Computed properties of Y2Zr2Rh3 (R-3m)

This crystal was modelled from Y2Hf2Ir3 (R-3m; itself a constructed crystal) by replacing Ir by Rh, then replacing Hf by Zr.

Method
r2SCAN: meta-GGA DFT (VASP), gave the structure
PBEsol: plane-wave DFT (GPAW), relaxed for itself
MACE-MPA-0: machine-learned potential, relaxed for itself
BEEF-vdW: plane-wave DFT (VASP), relaxed for itself

Computing times, on virtual CPUs of a shared Intel Xeon server
Method | k-points | One run
r2SCAN (VASP) | 10×10×10 | not given
PBEsol (GPAW) | 10×10×10 | 5.8 min on 8 CPUs
BEEF-vdW (VASP) | 10×10×10 | not given
MACE-MPA-0 | n/a | under 1 s on 1 CPU
PBEsol+DMFT (w2dynamics) | 8×8×8 | not given
One run is the wall time to compute the 7-atom cell from scratch, at fixed geometry with those k-points, plus any analysis of its bands, orbitals and charges, which differs between methods. DMFT's k-points and times are for primitive cells, which can have fewer atoms, and one run covers its bands and all the iterations of its loop.

BEEF-vdW is a GGA with nonlocal correlation for dispersion forces, fitted with surface chemistry in mind. The density of states is a broadened average over interpolated bands, and can be 20% or more from the value at the Fermi level itself.

Structure
The crystal is trigonal (R-3m). Its primitive cell in POSCAR format:
Y2Zr2Rh3
1.0
-2.2983 3.9808 0
2.2983 3.9808 0
-2.2983 -1.3269 -8.1622
Y Zr Rh
2 2 3
Direct
0.1235 0.753 0.6295
0.8765 0.247 0.3705
0.3744 0.2513 0.8769
0.6256 0.7487 0.1231
0 0 0
0.2606 0.4788 0.2183
0.7394 0.5212 0.7817

Properties
Formation energy (eV/atom): r2SCAN gives −0.788, PBEsol gives −0.705, MACE-MPA-0 gives −0.689, BEEF-vdW gives −0.700
Volume per atom (Å³): r2SCAN gives 21.34, PBEsol gives 20.67, MACE-MPA-0 gives 21.47, BEEF-vdW gives 21.61
Bulk modulus (GPa): MACE-MPA-0 gives 96
Density of states at E_F (states/eV per atom): r2SCAN gives 0.54, PBEsol gives 0.69, BEEF-vdW gives 0.71

It has no band gap in r2SCAN, and the states at the Fermi level are mainly Rh d, Zr d and Y d. Dynamical mean-field theory (PBEsol+DMFT in w2dynamics; U = 4.5 eV and J = 0.67 eV on Rh d) describes the paramagnet at 600 K. Such results depend on U and J. The paramagnet is a Fermi liquid. It has a mass enhancement of 1.0 and no large unscreened d moment.

Stability
At 0 K, MACE-MPA-0 finds no imaginary vibration in a supercell of 56 atoms.